Relaxed surfaces of SnMo6Se8 (R-3)

Miller indices refer to the conventional cell with roughly a = 9.7 Å, c = 12.0 Å. A slab's termination, or an adsorbate's site, needn't be the most stable one. Unless it was free, the lattice is the bulk crystal's, which may come from another functional.

A (10-11) slab (24 Mo, 32 Se and 4 Sn atoms), relaxed in r2SCAN with the first 22 atoms held:
60
Lattice="6.8361 0 0 0.1174 13.6717 0 0 0 28.2512" pbc="T T F"
Se 6.058 1.774 11.533
Se 6.117 8.61 11.533
Se 2.644 0.873 12.387
Se 2.703 7.708 12.387
Mo 4.023 3.056 12.479
Se 5.28 5.235 12.481
Mo 4.082 9.892 12.479
Se 5.339 12.071 12.481
Se 1.826 4.294 13.296
Se 1.885 11.13 13.296
Sn 0.059 0.058 14.126
Sn 0.117 6.894 14.126
Se 5.186 2.658 14.955
Se 5.245 9.494 14.955
Se 1.732 1.717 15.77
Mo 2.989 3.896 15.773
Se 1.79 8.553 15.77
Mo 3.048 10.732 15.773
Se 4.368 6.08 15.864
Se 4.427 12.915 15.864
Se 0.954 5.178 16.719
Se 1.013 12.014 16.719
Sn 6.437 0.272 7.793
Se 5.125 2.75 8.057
Se 5.135 9.562 8.102
Se 1.701 1.739 8.801
Se 1.686 8.561 8.843
Mo 3.027 10.647 8.949
Mo 2.969 3.904 8.978
Se 4.317 6.049 9.042
Se 4.318 12.884 9.049
Se 0.915 5.113 9.824
Se 0.963 11.947 9.802
Mo 3.872 1.713 10.158
Mo 3.918 8.544 10.151
Mo 5.278 3.993 10.317
Mo 5.322 10.803 10.315
Mo 1.715 2.934 11.083
Mo 1.756 9.725 11.089
Mo 3.088 5.225 11.233
Mo 3.137 12.046 11.254
Mo 3.924 1.728 17.018
Mo 3.993 8.578 16.998
Mo 5.297 4.018 17.168
Mo 5.374 10.899 17.162
Mo 1.734 2.959 17.934
Mo 1.808 9.821 17.936
Mo 3.141 5.239 18.093
Mo 3.211 12.08 18.1
Se 6.097 1.84 18.427
Se 6.166 8.677 18.45
Se 2.695 0.903 19.209
Se 2.811 7.74 19.203
Mo 4.043 3.048 19.273
Mo 4.103 9.977 19.302
Se 5.444 12.063 19.408
Se 5.312 5.214 19.45
Se 1.995 11.062 20.149
Se 1.887 4.202 20.194
Sn 0.575 6.681 20.458

A (11-20) slab (18 Mo, 24 Se and 3 Sn atoms), relaxed in r2SCAN:
45
Lattice="6.8361 0 0 0.1174 9.7084 0 0 0 30.2168" pbc="T T F"
Se 4.333 5.584 7.277
Se 1.014 5.349 8.424
Mo 3.131 3.899 8.698
Se 5.246 2.469 8.971
Mo 3.154 6.425 9.365
Mo 5.359 4.977 9.595
Se 1.83 2.291 10.084
Se 5.294 7.469 10.166
Sn 6.583 0.323 10.666
Mo 1.819 4.735 10.874
Mo 3.984 3.239 11.123
Se 1.918 7.292 11.432
Mo 4.121 5.867 11.772
Se 6.171 4.283 12.024
Se 4.207 0.692 12.108
Se 2.756 4.225 13.23
Se 0.833 0.636 13.364
Mo 2.998 8.744 13.564
Se 5.207 7.296 13.849
Mo 3.028 1.66 14.264
Mo 5.173 0.109 14.453
Sn 0.059 4.854 15.108
Se 1.75 7.168 15.059
Se 5.204 2.54 15.157
Mo 1.78 9.599 15.764
Mo 3.926 8.048 15.953
Se 1.747 2.412 16.368
Mo 3.956 0.965 16.653
Se 6.121 9.072 16.853
Se 4.197 5.483 16.987
Se 2.746 9.017 18.109
Se 0.783 5.426 18.193
Mo 2.833 3.842 18.445
Se 5.035 2.417 18.784
Mo 2.97 6.47 19.094
Mo 5.135 4.973 19.343
Sn 0.371 9.386 19.551
Se 1.66 2.24 20.051
Se 5.123 7.418 20.133
Mo 1.594 4.731 20.622
Mo 3.799 3.284 20.852
Se 1.707 7.239 21.246
Mo 3.822 5.81 21.519
Se 5.94 4.359 21.792
Se 2.62 4.124 22.94

A (01-12) slab (18 Mo, 24 Se and 3 Sn atoms), relaxed in r2SCAN:
45
Lattice="6.8361 0 0 0 9.6261 0 0 0 29.3249" pbc="T T F"
Se 4.942 9.574 7.189
Se 1.595 8.357 7.423
Mo 2.803 0.835 8.225
Mo 3.715 8.122 8.824
Se 3.934 2.97 9.099
Se 0.609 1.756 9.21
Mo 4.968 0.656 9.66
Mo 1.446 8.949 9.911
Sn 0.204 4.62 10.117
Se 5.8 7.838 10.284
Se 2.431 6.596 10.442
Mo 2.704 1.525 10.809
Mo 3.655 8.734 11.44
Se 5.066 4.802 12.085
Se 4.907 1.226 12.194
Se 1.591 3.539 12.293
Se 1.457 9.599 12.335
Mo 2.885 5.68 13.027
Mo 3.846 3.274 13.7
Se 4.123 7.813 13.984
Se 0.715 6.579 14.078
Mo 5.074 5.465 14.531
Sn 6.719 0 14.662
Mo 1.527 4.161 14.794
Se 5.886 3.047 15.247
Se 2.478 1.813 15.341
Mo 2.756 6.352 15.625
Mo 3.716 3.946 16.298
Se 5.144 0.027 16.99
Se 5.01 6.087 17.032
Se 1.695 8.4 17.131
Se 1.535 4.824 17.24
Mo 2.946 0.892 17.885
Mo 3.897 8.101 18.516
Se 4.17 3.03 18.883
Se 0.801 1.789 19.041
Sn 6.397 5.006 19.208
Mo 5.155 0.677 19.414
Mo 1.633 8.97 19.665
Se 5.992 7.87 20.115
Se 2.667 6.656 20.225
Mo 2.887 1.504 20.501
Mo 3.798 8.791 21.1
Se 5.006 1.269 21.901
Se 1.66 0.053 22.136

A (21-31) slab (24 Mo, 32 Se and 4 Sn atoms), relaxed in r2SCAN with the first 27 atoms held:
60
Lattice="6.8361 0 0 0.1761 15.3374 0 0 0 29.0218" pbc="T T F"
Mo 4.023 5.048 11.7
Se 1.826 6.521 11.881
Se 1.79 11.436 12.197
Mo 5.366 14.121 12.387
Se 2.644 3.053 12.592
Mo 3.032 0.317 12.675
Mo 3.98 11.999 13.3
Se 4.368 9.264 13.383
Mo 1.822 13.533 13.588
Se 5.222 0.881 13.778
Se 5.186 5.796 14.094
Mo 2.989 7.268 14.275
Sn 0.059 3.099 14.511
Se 6.176 12.697 14.471
Se 0.954 8.837 14.55
Mo 4.14 14.266 14.747
Se 1.768 0.401 14.927
Se 1.732 5.317 15.244
Mo 5.307 8.002 15.434
Se 2.762 12.271 15.639
Mo 3.149 9.535 15.721
Mo 3.922 5.88 16.347
Se 4.309 3.144 16.43
Mo 1.763 7.413 16.634
Se 5.339 10.099 16.824
Se 5.303 15.014 17.141
Mo 2.931 1.149 17.321
Se 4.187 6.21 7.343
Se 5.117 2.753 7.919
Mo 2.963 4.181 8.186
Se 0.876 5.651 8.385
Sn 6.463 0.403 8.754
Se 1.691 2.186 9.02
Mo 5.221 4.906 9.337
Mo 3.022 6.35 9.602
Se 4.199 0.04 10.324
Mo 3.863 2.768 10.251
Mo 1.699 4.284 10.513
Se 5.17 7.087 10.662
Se 5.21 11.956 11.007
Mo 3.089 13.375 11.284
Se 6.048 3.478 11.42
Se 1.019 14.901 11.444
Sn 6.774 9.168 11.886
Sn 0.403 12.258 17.158
Se 6.107 6.636 17.536
Se 0.91 2.732 17.586
Mo 4.057 8.128 17.74
Se 1.925 9.584 18.005
Se 1.977 14.448 18.387
Mo 5.264 1.95 18.485
Se 2.726 6.165 18.677
Mo 3.105 3.461 18.756
Mo 4.121 15.216 19.428
Mo 1.717 1.318 19.666
Se 5.33 4.019 19.939
Se 6.086 0.619 20.626
Mo 3.964 2.118 20.821
Se 1.851 3.472 21.004
Se 2.781 0.04 21.672

A (21-31) slab (36 Mo, 48 Se and 6 Sn atoms), relaxed in r2SCAN with the first 27 atoms held:
90
Lattice="6.8361 0 0 0.1761 15.3374 0 0 0 35.115" pbc="T T F"
Mo 4.14 14.266 14.747
Se 1.768 0.401 14.927
Se 1.732 5.317 15.244
Mo 5.307 8.002 15.434
Se 2.762 12.271 15.639
Mo 3.149 9.535 15.721
Mo 3.922 5.88 16.347
Se 4.309 3.144 16.43
Mo 1.763 7.413 16.634
Se 5.339 10.099 16.824
Se 5.303 15.014 17.141
Mo 2.931 1.149 17.321
Se 6.117 6.578 17.518
Se 0.895 2.718 17.597
Sn 0.176 12.317 17.558
Mo 4.082 8.147 17.794
Se 1.885 9.619 17.974
Se 1.849 14.535 18.291
Mo 5.249 1.883 18.481
Se 2.703 6.152 18.685
Mo 3.09 3.416 18.768
Mo 4.039 15.098 19.394
Se 4.427 12.362 19.476
Mo 1.705 1.294 19.681
Se 5.28 3.979 19.871
Se 5.245 8.894 20.188
Mo 3.048 10.367 20.368
Se 4.279 6.227 7.281
Se 5.227 2.777 7.877
Mo 3.068 4.196 8.123
Se 0.969 5.654 8.316
Sn 6.534 0.422 8.763
Se 1.797 2.202 8.954
Mo 5.311 4.94 9.288
Mo 3.109 6.37 9.539
Mo 3.959 2.804 10.211
Se 4.267 0.093 10.342
Mo 1.789 4.3 10.453
Se 5.257 7.125 10.61
Se 5.245 12.008 10.958
Mo 3.129 13.438 11.247
Se 6.147 3.518 11.387
Se 1.055 14.952 11.44
Mo 4.094 5.097 11.644
Se 1.889 6.541 11.794
Sn 6.668 9.328 11.905
Se 1.826 11.471 12.029
Mo 5.407 14.132 12.408
Se 2.766 3.07 12.522
Mo 3.05 0.335 12.702
Mo 4.002 12.035 13.26
Se 4.299 9.293 13.375
Mo 1.842 13.516 13.565
Se 5.259 0.875 13.807
Se 5.184 5.827 14.05
Mo 2.977 7.26 14.267
Sn 6.606 3.313 14.469
Se 6.197 12.707 14.463
Se 0.946 8.845 14.55
Se 6.063 0.458 20.572
Se 0.996 11.934 20.642
Mo 4.025 2.044 20.849
Sn 6.745 6.269 20.893
Se 1.842 3.484 21.038
Se 1.784 8.402 21.309
Mo 5.342 11.101 21.573
Se 2.707 0.009 21.73
Mo 3.183 12.604 21.845
Mo 3.959 8.98 22.449
Se 4.311 6.221 22.531
Mo 1.77 10.494 22.7
Se 5.344 13.167 23.093
Se 5.196 2.751 23.313
Sn 0.56 15.184 23.256
Mo 2.989 4.187 23.447
Se 0.946 5.776 23.703
Se 6.128 9.717 23.669
Mo 4.06 11.18 23.885
Se 1.93 12.635 24.141
Se 1.85 2.157 24.518
Mo 5.291 5.023 24.613
Se 2.724 9.218 24.766
Mo 3.125 6.528 24.877
Mo 3.986 2.948 25.567
Mo 1.754 4.371 25.794
Se 5.347 7.11 26.05
Se 6.123 3.711 26.76
Mo 3.996 5.2 26.942
Se 1.867 6.538 27.112
Se 2.815 3.126 27.809

A (11-23) slab (24 Mo, 32 Se and 4 Sn atoms), relaxed in r2SCAN with the first 27 atoms held:
60
Lattice="6.8361 0 0 -0.0587 15.2333 0 0 0 28.5563" pbc="T T F"
Mo 3.746 1.243 11.506
Se 5.01 3.496 11.579
Se 0.719 9.134 11.607
Se 1.556 2.349 12.064
Mo 3.847 5.894 12.314
Mo 5.073 8.254 12.447
Mo 1.529 7.057 13.042
Mo 2.755 9.418 13.175
Se 5.046 12.962 13.425
Se 5.882 6.178 13.882
Se 1.592 11.815 13.91
Mo 2.856 14.068 13.983
Se 4.133 1.174 14.242
Sn 6.719 3.094 14.278
Se 2.468 5.013 14.314
Mo 3.687 7.352 14.574
Se 4.951 9.605 14.646
Se 0.719 0.01 14.674
Se 1.497 8.458 15.131
Mo 3.788 12.003 15.382
Mo 5.014 14.363 15.514
Mo 1.47 13.166 16.109
Mo 2.755 0.293 16.242
Se 5.046 3.838 16.492
Se 5.823 12.287 16.949
Se 1.592 2.691 16.977
Mo 2.856 4.944 17.05
Se 5.088 0.661 7.227
Se 1.675 14.802 7.823
Mo 2.945 1.802 7.908
Se 4.018 4.18 8.028
Sn 6.469 5.489 8.387
Se 0.734 2.956 8.533
Mo 3.78 15.051 9.245
Mo 5.08 2.123 9.352
Mo 1.559 0.931 9.998
Mo 2.805 3.318 10.135
Se 5.064 6.906 10.278
Se 5.913 0.022 10.742
Se 1.651 5.743 10.795
Mo 2.897 7.981 10.982
Se 4.063 10.261 11.135
Se 2.464 14.107 11.242
Sn 0.12 12.217 11.532
Sn 6.456 9.234 17.021
Se 4.105 7.286 17.312
Se 2.474 11.145 17.4
Mo 3.599 13.448 17.583
Se 4.913 0.427 17.747
Se 0.71 6.179 17.825
Se 1.468 14.565 18.258
Mo 3.785 2.829 18.409
Mo 5.072 5.208 18.584
Mo 1.523 4.047 19.213
Mo 2.789 6.354 19.311
Se 5.879 3.171 19.964
Se 2.569 2.058 20.484
Mo 3.69 4.329 20.653
Se 4.899 6.594 20.729
Se 1.557 5.521 21.326

A (2-1-13) slab (24 Mo, 32 Se and 4 Sn atoms), relaxed in r2SCAN with the first 29 atoms held:
60
Lattice="6.8361 0 0 0.0587 15.2333 0 0 0 29.169" pbc="T T F"
Mo 3.048 14.909 11.644
Mo 3.98 12.418 11.777
Se 5.339 8.458 12.37
Se 4.368 1.586 12.705
Se 1.885 7.251 12.677
Mo 5.366 14.422 12.926
Se 6.176 11.9 13.037
Se 0.954 0.396 13.064
Mo 1.822 13.108 13.175
Se 5.245 5.045 13.425
Se 2.762 10.71 13.397
Se 1.79 3.838 13.731
Mo 3.208 15.112 14.325
Mo 4.14 12.621 14.458
Sn 0.176 9.203 14.584
Mo 3.048 5.785 14.711
Mo 3.98 3.294 14.844
Se 5.398 14.567 15.438
Se 1.944 13.36 15.744
Se 4.427 7.695 15.772
Mo 5.366 5.297 15.994
Se 6.176 2.776 16.105
Se 1.013 6.505 16.132
Mo 1.822 3.984 16.243
Se 2.762 1.586 16.464
Se 5.303 11.154 16.492
Se 1.849 9.947 16.799
Mo 3.208 5.987 17.392
Mo 4.14 3.496 17.525
Se 5.115 8.069 7.314
Se 1.763 6.836 7.521
Mo 3.015 8.727 8.594
Mo 3.913 6.348 8.76
Sn 6.538 12.191 9.002
Se 4.287 10.708 9.633
Mo 5.296 8.307 9.865
Se 0.947 9.513 9.921
Se 6.126 5.801 9.958
Mo 1.776 6.973 10.091
Se 2.795 4.565 10.311
Se 5.22 14.305 10.353
Se 1.787 13.015 10.6
Mo 3.124 9.001 11.28
Mo 4.065 6.512 11.433
Sn 0.269 3.572 11.471
Sn 0.445 15.053 17.426
Mo 3.102 11.902 17.742
Mo 4.039 9.386 17.906
Se 5.439 5.347 18.546
Se 2.031 4.138 18.77
Se 4.364 13.816 18.887
Mo 5.378 11.426 19.075
Se 1.025 12.637 19.184
Se 6.21 8.936 19.26
Mo 1.849 10.096 19.296
Se 2.859 7.702 19.505
Mo 3.224 12.076 20.402
Mo 4.129 9.651 20.565
Se 5.369 11.561 21.642
Se 2.024 10.355 21.837

A (2-1-13) slab (36 Mo, 48 Se and 6 Sn atoms), relaxed in r2SCAN with the first 29 atoms held:
90
Lattice="6.8361 0 0 0.0587 15.2333 0 0 0 35.3039" pbc="T T F"
Mo 3.048 5.785 14.711
Mo 3.98 3.294 14.844
Se 5.398 14.567 15.438
Se 1.944 13.36 15.744
Se 4.427 7.695 15.772
Mo 5.366 5.297 15.994
Se 6.176 2.776 16.105
Se 1.013 6.505 16.132
Mo 1.822 3.984 16.243
Se 2.762 1.586 16.464
Se 5.303 11.154 16.492
Se 1.849 9.947 16.799
Mo 3.208 5.987 17.392
Mo 4.14 3.496 17.525
Sn 0.176 0.078 17.652
Mo 3.107 11.894 17.779
Mo 4.039 9.403 17.911
Se 5.398 5.443 18.505
Se 1.944 4.236 18.812
Se 4.485 13.804 18.84
Mo 5.425 11.406 19.061
Se 6.234 8.885 19.172
Se 1.071 12.614 19.199
Mo 1.881 10.093 19.31
Se 2.82 7.695 19.531
Se 5.303 2.03 19.56
Se 1.849 0.823 19.866
Mo 3.267 12.096 20.46
Mo 4.199 9.605 20.593
Se 5.106 8.107 7.351
Se 1.753 6.874 7.541
Mo 3.002 8.759 8.624
Mo 3.9 6.376 8.787
Sn 6.551 12.202 9.043
Se 4.276 10.733 9.668
Mo 5.279 8.335 9.901
Se 6.112 5.824 9.978
Se 0.93 9.544 9.954
Mo 1.758 6.989 10.112
Se 2.77 4.598 10.328
Se 5.262 14.355 10.363
Se 1.83 13.118 10.568
Mo 3.098 9.015 11.311
Sn 0.142 3.561 11.543
Mo 4.043 6.529 11.462
Mo 3.109 14.963 11.7
Mo 4.001 12.485 11.782
Se 5.314 8.477 12.412
Se 4.416 1.614 12.71
Se 1.856 7.249 12.693
Mo 5.402 14.441 12.943
Se 0.984 0.444 13.002
Se 6.191 11.927 13.044
Mo 1.836 13.16 13.141
Se 5.265 5.044 13.427
Se 2.77 10.763 13.362
Se 1.786 3.834 13.725
Mo 3.213 15.127 14.318
Mo 4.146 12.628 14.465
Sn 6.791 9.202 14.756
Sn 0.432 6.273 20.469
Mo 3.104 2.783 20.839
Mo 4.04 0.291 20.978
Se 5.458 11.551 21.602
Se 4.462 4.661 21.936
Se 1.955 10.311 21.863
Mo 5.412 2.28 22.168
Se 1.053 3.467 22.247
Se 6.259 14.98 22.32
Mo 1.83 0.988 22.361
Se 2.86 13.791 22.584
Se 5.204 8.131 22.678
Se 1.754 6.871 22.922
Mo 3.241 2.93 23.529
Sn 0.599 12.098 23.514
Mo 4.133 0.499 23.652
Mo 3.011 8.84 23.887
Mo 3.954 6.331 24.053
Se 5.461 2.328 24.7
Se 2.016 1.084 24.889
Se 4.228 10.755 25.07
Mo 5.27 8.373 25.247
Se 0.908 9.565 25.312
Se 6.103 5.881 25.426
Mo 1.741 7.023 25.425
Se 2.756 4.636 25.631
Mo 3.092 9.008 26.553
Mo 4.012 6.584 26.711
Se 5.233 8.501 27.809
Se 1.889 7.271 27.967

A (13-41) slab (30 Mo, 40 Se and 5 Sn atoms), relaxed in r2SCAN with the first 36 atoms held:
75
Lattice="9.7091 0 0 4.6892 14.4937 0 0 0 28.7817" pbc="T T F"
Se 4.075 11.447 11.83
Se 4.155 7.815 11.868
Mo 4.701 5.114 12.084
Mo 4.926 1.334 12.157
Se 10.241 9.494 12.412
Se 10.161 13.126 12.374
Se 2.409 1.227 12.735
Se 2.273 4.896 12.71
Mo 5.706 9.676 12.768
Mo 6.445 3.318 13.077
Sn 9.626 6.448 13.256
Mo 3.098 9.578 13.435
Mo 3.838 3.219 13.744
Se 7.27 7.999 13.802
Se 7.134 11.668 13.777
Se 9.012 3.401 14.1
Se 13.781 14.263 14.138
Mo 4.843 7.781 14.427
Mo 4.618 11.562 14.354
Se 5.389 5.08 14.644
Se 5.469 1.448 14.682
Mo 0.934 1.63 15.038
Se 12.036 7.675 15.005
Se 11.9 11.344 14.98
Mo 6.363 9.765 15.347
Sn 9.544 12.895 15.526
Mo 8.036 1.532 15.705
Se 2.362 3.622 16.047
Mo 3.755 9.667 16.014
Se 7.188 14.447 16.072
Se 9.009 6.217 16.408
Se 8.93 9.849 16.37
Mo 9.555 3.516 16.624
Mo 4.76 14.229 16.697
Se 5.306 11.528 16.914
Se 5.386 7.896 16.952
Se 8.947 12.978 7.301
Se 9.085 9.379 7.39
Mo 10.561 11.295 8.27
Mo 8.048 11.187 8.839
Se 12.141 9.502 9.199
Se 11.991 13.238 9.21
Sn 4.789 7.775 9.27
Se 4.098 4.924 9.509
Se 4.311 1.4 9.581
Mo 9.497 13.179 9.82
Mo 9.674 9.437 9.879
Se 6.993 12.917 10.308
Se 7.147 9.309 10.395
Mo 5.775 3.28 10.534
Mo 11.239 11.353 10.812
Mo 3.247 3.11 11.194
Sn 14.205 14.171 11.263
Se 7.374 1.599 11.427
Se 7.191 5.22 11.424
Mo 8.594 11.294 11.472
Mo 10.584 8.058 17.309
Se 11.964 14.146 17.33
Se 7.11 3.241 17.37
Sn 4.96 5.153 17.498
Mo 1.525 1.737 17.603
Mo 7.934 7.99 17.963
Mo 8.706 1.55 18.269
Se 12.016 9.998 18.374
Se 2.465 6.422 18.458
Mo 9.682 6.146 18.944
Mo 9.489 9.893 18.89
Se 10.158 3.454 19.205
Se 5.369 14.44 19.209
Se 7.057 9.833 19.539
Se 7.186 6.081 19.557
Mo 11.123 8.147 19.935
Mo 8.563 8.036 20.487
Se 10.059 9.935 21.382
Se 10.193 6.367 21.478
